Relaxed surfaces of KPbBiTeO6 (P1)

Miller indices refer to the conventional cell with roughly a = 5.6 Å, b = 6.6 Å, c = 8.6 Å, alpha = 91.7°, beta = 90.4°, gamma = 90.0°. A slab's termination, or an adsorbate's site, needn't be the most stable one. Unless it was free, the lattice is the bulk crystal's, which may come from another functional.

A (01-1) slab (4 Bi, 4 K, 24 O, 4 Pb and 4 Te atoms), relaxed in r2SCAN with the first 18 atoms held:
40
Lattice="5.5877 0 0 0.0656 10.7029 0 0 0 26.0901" pbc="T T F"
O 0.641 5.139 10.938
O 3.93 7.033 10.924
O 1.255 7.883 10.998
Pb 0.186 10.361 11.055
O 1.75 2.743 11.179
O 3.317 9.564 11.789
Bi 2.95 4.385 11.881
O 4.706 3.083 11.969
K 0.063 6.749 12.986
Pb 2.828 0.87 13.104
O 2.494 3.459 13.973
O 1.035 10.535 13.965
K 2.837 8.36 14.198
O 4.593 5.13 14.724
O 1.927 6.015 14.766
Bi 0.044 2.85 14.871
O 4 0.195 15.017
O 5.385 8.353 15.031
Pb 2.795 5.084 8.006
O 1.021 3.872 8.648
K 2.749 1.493 8.81
O 2.428 7.212 8.751
O 4.617 9.048 9.419
Bi 0.07 6.885 9.548
O 1.914 9.914 9.457
O 5.325 1.648 9.673
O 3.974 4.185 9.707
Te 2.926 8.522 10.193
Te 0.115 3.373 10.29
Te 2.903 4.58 15.554
Te 0.249 10.092 15.645
O 0.736 1.19 16.236
O 3.878 2.93 16.199
O 1.214 3.918 16.341
Pb 0.192 6.495 16.35
O 1.892 9.489 16.454
Bi 3.039 0.48 16.94
O 3.395 5.44 17.138
O 4.837 9.906 17.274
K 5.08 3.756 18.312

A (01-1) slab (4 Bi, 4 K, 24 O, 4 Pb and 4 Te atoms), relaxed in r2SCAN with the first 27 atoms held:
40
Lattice="5.5877 0 0 0.0656 10.7029 0 0 0 26.0901" pbc="T T F"
Pb 2.795 5.084 6.756
O 1.021 3.872 7.398
O 2.428 7.212 7.501
K 2.749 1.493 7.56
O 4.617 9.048 8.169
O 1.914 9.914 8.207
Bi 0.07 6.885 8.298
O 5.325 1.648 8.423
O 3.974 4.185 8.457
Te 2.926 8.522 8.943
Te 0.115 3.373 9.04
O 0.641 5.139 9.688
O 3.93 7.033 9.674
O 1.255 7.883 9.748
Pb 0.186 10.361 9.805
O 1.75 2.743 9.929
O 3.317 9.564 10.539
Bi 2.95 4.385 10.631
O 4.706 3.083 10.719
K 0.063 6.749 11.736
Pb 2.828 0.87 11.854
O 2.494 3.459 12.723
O 1.035 10.535 12.715
K 2.837 8.36 12.948
O 4.593 5.13 13.474
O 1.927 6.015 13.516
Bi 0.044 2.85 13.621
O 4.045 0.269 13.821
O 5.417 8.379 13.806
Te 2.904 4.583 14.307
Te 0.28 10.118 14.418
O 0.794 1.213 14.986
O 3.884 2.943 14.961
O 1.213 3.928 15.09
Pb 0.201 6.5 15.104
O 1.933 9.516 15.208
Bi 3.066 0.507 15.728
O 3.392 5.454 15.887
O 4.881 9.941 16.054
K 5.085 3.781 17.069

A (01-1) slab (4 Bi, 4 K, 24 O, 4 Pb and 4 Te atoms), relaxed in r2SCAN with the first 24 atoms held:
40
Lattice="5.5877 0 0 0.0656 10.7029 0 0 0 26.0901" pbc="T T F"
K 5.08 3.756 6.528
O 4.837 9.906 7.566
O 3.395 5.44 7.702
Bi 3.039 0.48 7.9
O 1.892 9.489 8.386
O 1.214 3.918 8.499
Pb 0.192 6.495 8.49
O 0.736 1.19 8.604
O 3.878 2.93 8.641
Te 0.249 10.092 9.195
Te 2.903 4.58 9.286
O 4 0.195 9.823
O 5.385 8.353 9.809
Bi 0.044 2.85 9.969
O 4.593 5.13 10.116
O 1.927 6.015 10.074
K 2.837 8.36 10.643
O 2.494 3.459 10.867
O 1.035 10.535 10.875
Pb 2.828 0.87 11.736
K 0.063 6.749 11.854
O 4.706 3.083 12.871
Bi 2.95 4.385 12.959
O 3.317 9.564 13.052
O 1.76 2.735 13.695
O 0.641 5.144 13.838
O 3.939 7.02 13.783
O 1.223 7.909 13.752
Pb 0.185 10.395 14.015
Te 0.121 3.395 14.546
Te 2.916 8.476 14.576
O 3.995 4.224 15.124
Bi 0.071 6.848 15.217
O 5.321 1.713 15.275
O 4.578 8.977 15.44
O 1.938 9.838 15.439
K 2.725 1.49 16.048
O 2.404 7.125 15.973
O 1.029 3.948 16.17
Pb 2.819 5.087 16.839

A (01-1) slab with H added as an adsorbate (4 Bi, 1 H, 4 K, 24 O, 4 Pb and 4 Te atoms, net moment 1 μB), relaxed in r2SCAN with the first 24 atoms held:
41
Lattice="5.5877 0 0 0.0656 10.7029 0 0 0 26.0901" pbc="T T F"
K 5.08 3.756 6.528
O 4.837 9.906 7.566
O 3.395 5.44 7.702
Bi 3.039 0.48 7.9
O 1.892 9.489 8.386
O 1.214 3.918 8.499
Pb 0.192 6.495 8.49
O 0.736 1.19 8.604
O 3.878 2.93 8.641
Te 0.249 10.092 9.195
Te 2.903 4.58 9.286
O 4 0.195 9.823
O 5.385 8.353 9.809
Bi 0.044 2.85 9.969
O 4.593 5.13 10.116
O 1.927 6.015 10.074
K 2.837 8.36 10.643
O 2.494 3.459 10.867
O 1.035 10.535 10.875
Pb 2.828 0.87 11.736
K 0.063 6.749 11.854
O 4.706 3.083 12.871
Bi 2.95 4.385 12.959
O 3.317 9.564 13.052
O 1.759 2.703 13.679
O 3.963 6.941 13.731
O 1.219 7.88 13.79
O 0.666 5.099 13.85
Pb 0.179 10.395 13.92
Te 0.114 3.342 14.538
Te 3.021 8.381 14.546
O 3.996 4.177 15.121
O 5.277 1.646 15.204
Bi 0.165 6.724 15.266
O 4.747 8.994 15.415
O 1.781 10.068 15.636
K 2.787 1.613 16.043
O 2.289 6.822 16.081
O 1.001 3.841 16.179
H 1.232 9.606 16.284
Pb 2.827 4.911 16.933

A (01-1) slab with H added as an adsorbate (4 Bi, 1 H, 4 K, 24 O, 4 Pb and 4 Te atoms, net moment 1 μB), relaxed in r2SCAN with the first 27 atoms held:
41
Lattice="5.5877 0 0 0.0656 10.7029 0 0 0 26.0901" pbc="T T F"
Pb 2.795 5.084 6.756
O 1.021 3.872 7.398
O 2.428 7.212 7.501
K 2.749 1.493 7.56
O 4.617 9.048 8.169
O 1.914 9.914 8.207
Bi 0.07 6.885 8.298
O 5.325 1.648 8.423
O 3.974 4.185 8.457
Te 2.926 8.522 8.943
Te 0.115 3.373 9.04
O 0.641 5.139 9.688
O 3.93 7.033 9.674
O 1.255 7.883 9.748
Pb 0.186 10.361 9.805
O 1.75 2.743 9.929
O 3.317 9.564 10.539
Bi 2.95 4.385 10.631
O 4.706 3.083 10.719
K 0.063 6.749 11.736
Pb 2.828 0.87 11.854
O 2.494 3.459 12.723
O 1.035 10.535 12.715
K 2.837 8.36 12.948
O 4.593 5.13 13.474
O 1.927 6.015 13.516
Bi 0.044 2.85 13.621
O 4.025 0.091 13.598
O 5.384 8.293 13.739
Te 2.906 4.558 14.244
Te 0.125 10.095 14.335
O 0.513 1.187 15.042
O 3.965 3.177 15.066
O 1.281 3.915 15.09
Pb 0.204 6.558 15.083
O 1.729 9.414 15.225
O 3.323 5.639 15.903
H 2.889 6.503 15.863
Bi 2.871 0.294 15.976
O 4.7 9.763 15.961
K 5.6 2.739 17.071

A (01-1) slab with H added as an adsorbate (4 Bi, 1 H, 4 K, 24 O, 4 Pb and 4 Te atoms), relaxed in r2SCAN with the first 24 atoms held:
41
Lattice="5.5877 0 0 0.0656 10.7029 0 0 0 26.0901" pbc="T T F"
K 5.08 3.756 6.528
O 4.837 9.906 7.566
O 3.395 5.44 7.702
Bi 3.039 0.48 7.9
O 1.892 9.489 8.386
O 1.214 3.918 8.499
Pb 0.192 6.495 8.49
O 0.736 1.19 8.604
O 3.878 2.93 8.641
Te 0.249 10.092 9.195
Te 2.903 4.58 9.286
O 4 0.195 9.823
O 5.385 8.353 9.809
Bi 0.044 2.85 9.969
O 4.593 5.13 10.116
O 1.927 6.015 10.074
K 2.837 8.36 10.643
O 2.494 3.459 10.867
O 1.035 10.535 10.875
Pb 2.828 0.87 11.736
K 0.063 6.749 11.854
O 4.706 3.083 12.871
Bi 2.95 4.385 12.959
O 3.317 9.564 13.052
O 1.803 2.696 13.652
O 0.68 5.197 13.782
O 1.192 7.933 13.791
O 3.997 7.124 13.873
Pb 0.254 10.494 13.945
Te 0.111 3.356 14.577
Te 2.86 8.488 14.56
O 3.901 4.305 15.14
O 5.331 1.567 15.327
Bi 0.175 6.633 15.252
O 2.006 9.934 15.426
O 4.582 9.102 15.547
K 2.693 1.675 16.028
O 2.398 7.234 16.022
O 1.069 4.264 16.293
H 4.333 9.591 16.34
Pb 2.928 5.187 16.95

A (01-1) slab with H added as an adsorbate (4 Bi, 1 H, 4 K, 24 O, 4 Pb and 4 Te atoms, net moment 1 μB), relaxed in r2SCAN with the first 24 atoms held:
41
Lattice="5.5877 0 0 0.0656 10.7029 0 0 0 26.0901" pbc="T T F"
K 5.08 3.756 6.528
O 4.837 9.906 7.566
O 3.395 5.44 7.702
Bi 3.039 0.48 7.9
O 1.892 9.489 8.386
O 1.214 3.918 8.499
Pb 0.192 6.495 8.49
O 0.736 1.19 8.604
O 3.878 2.93 8.641
Te 0.249 10.092 9.195
Te 2.903 4.58 9.286
O 4 0.195 9.823
O 5.385 8.353 9.809
Bi 0.044 2.85 9.969
O 4.593 5.13 10.116
O 1.927 6.015 10.074
K 2.837 8.36 10.643
O 2.494 3.459 10.867
O 1.035 10.535 10.875
Pb 2.828 0.87 11.736
K 0.063 6.749 11.854
O 4.706 3.083 12.871
Bi 2.95 4.385 12.959
O 3.317 9.564 13.052
O 1.785 2.674 13.596
O 0.665 5.147 13.774
O 1.23 7.879 13.794
O 3.995 7.09 13.858
Pb 0.272 10.385 13.911
Te 0.09 3.313 14.532
Te 2.893 8.449 14.547
O 3.894 4.203 15.131
O 5.29 1.522 15.237
Bi 0.281 6.555 15.336
O 2.021 9.887 15.422
O 4.595 9.086 15.543
K 2.687 1.64 15.964
O 2.427 7.205 16.03
H 4.316 9.624 16.293
O 1.095 4.579 16.396
Pb 3.046 5.212 16.99

A (01-1) slab with H added as an adsorbate (4 Bi, 1 H, 4 K, 24 O, 4 Pb and 4 Te atoms, net moment 1 μB), relaxed in r2SCAN with the first 27 atoms held:
41
Lattice="5.5877 0 0 0.0656 10.7029 0 0 0 26.0901" pbc="T T F"
Pb 2.795 5.084 6.756
O 1.021 3.872 7.398
O 2.428 7.212 7.501
K 2.749 1.493 7.56
O 4.617 9.048 8.169
O 1.914 9.914 8.207
Bi 0.07 6.885 8.298
O 5.325 1.648 8.423
O 3.974 4.185 8.457
Te 2.926 8.522 8.943
Te 0.115 3.373 9.04
O 0.641 5.139 9.688
O 3.93 7.033 9.674
O 1.255 7.883 9.748
Pb 0.186 10.361 9.805
O 1.75 2.743 9.929
O 3.317 9.564 10.539
Bi 2.95 4.385 10.631
O 4.706 3.083 10.719
K 0.063 6.749 11.736
Pb 2.828 0.87 11.854
O 2.494 3.459 12.723
O 1.035 10.535 12.715
K 2.837 8.36 12.948
O 4.593 5.13 13.474
O 1.927 6.015 13.516
Bi 0.044 2.85 13.621
O 4.038 0.165 13.583
O 5.392 8.345 13.811
Te 2.894 4.595 14.299
Te 0.1 10.145 14.333
O 0.589 1.208 15.011
O 3.902 2.97 14.987
O 1.229 3.906 15.103
Pb 0.123 6.449 15.11
O 1.764 9.487 15.374
Bi 3.007 0.837 15.786
O 3.419 5.473 15.868
O 4.706 9.996 15.97
H 1.391 9.153 16.202
K 5.124 3.671 17.152

A (01-1) slab (4 Bi, 4 K, 24 O, 4 Pb and 4 Te atoms), relaxed in HSE06+D4 with the first 24 atoms held:
40
Lattice="5.5877 0 0 0.0656 10.7029 0 0 0 26.0901" pbc="T T F"
K 5.08 3.756 6.528
O 4.837 9.906 7.566
O 3.395 5.44 7.702
Bi 3.039 0.48 7.9
O 1.892 9.489 8.386
O 1.214 3.918 8.499
Pb 0.192 6.495 8.49
O 0.736 1.19 8.604
O 3.878 2.93 8.641
Te 0.249 10.092 9.195
Te 2.903 4.58 9.286
O 4 0.195 9.823
O 5.385 8.353 9.809
Bi 0.044 2.85 9.969
O 4.593 5.13 10.116
O 1.927 6.015 10.074
K 2.837 8.36 10.643
O 2.494 3.459 10.867
O 1.035 10.535 10.875
Pb 2.828 0.87 11.736
K 0.063 6.749 11.854
O 4.706 3.083 12.871
Bi 2.95 4.385 12.959
O 3.317 9.564 13.052
O 1.758 2.752 13.681
O 1.228 7.909 13.732
O 0.638 5.141 13.808
O 3.937 7.023 13.758
Pb 0.186 10.384 14.017
Te 0.121 3.403 14.517
Te 2.917 8.466 14.553
O 4.007 4.241 15.093
O 5.321 1.73 15.243
Bi 0.068 6.843 15.166
O 4.573 8.955 15.409
O 1.944 9.823 15.414
O 2.408 7.118 15.925
K 2.736 1.466 16.028
O 1.03 3.966 16.124
Pb 2.817 5.092 16.793

A (01-1) slab with H added as an adsorbate (4 Bi, 1 H, 4 K, 24 O, 4 Pb and 4 Te atoms, net moment 1 μB), relaxed in HSE06+D4 with the first 24 atoms held:
41
Lattice="5.5877 0 0 0.0656 10.7029 0 0 0 26.0901" pbc="T T F"
K 5.08 3.756 6.528
O 4.837 9.906 7.566
O 3.395 5.44 7.702
Bi 3.039 0.48 7.9
O 1.892 9.489 8.386
O 1.214 3.918 8.499
Pb 0.192 6.495 8.49
O 0.736 1.19 8.604
O 3.878 2.93 8.641
Te 0.249 10.092 9.195
Te 2.903 4.58 9.286
O 4 0.195 9.823
O 5.385 8.353 9.809
Bi 0.044 2.85 9.969
O 4.593 5.13 10.116
O 1.927 6.015 10.074
K 2.837 8.36 10.643
O 2.494 3.459 10.867
O 1.035 10.535 10.875
Pb 2.828 0.87 11.736
K 0.063 6.749 11.854
O 4.706 3.083 12.871
Bi 2.95 4.385 12.959
O 3.317 9.564 13.052
O 1.758 2.721 13.663
O 3.963 6.944 13.708
O 0.666 5.095 13.82
O 1.229 7.879 13.769
Pb 0.175 10.39 13.915
Te 0.116 3.348 14.51
Te 3.026 8.372 14.519
O 4.011 4.187 15.091
O 5.28 1.66 15.172
Bi 0.175 6.719 15.214
O 4.739 8.977 15.38
O 1.792 10.056 15.603
K 2.798 1.598 16.016
O 2.287 6.813 16.027
O 1.005 3.854 16.133
H 1.254 9.603 16.259
Pb 2.827 4.917 16.882
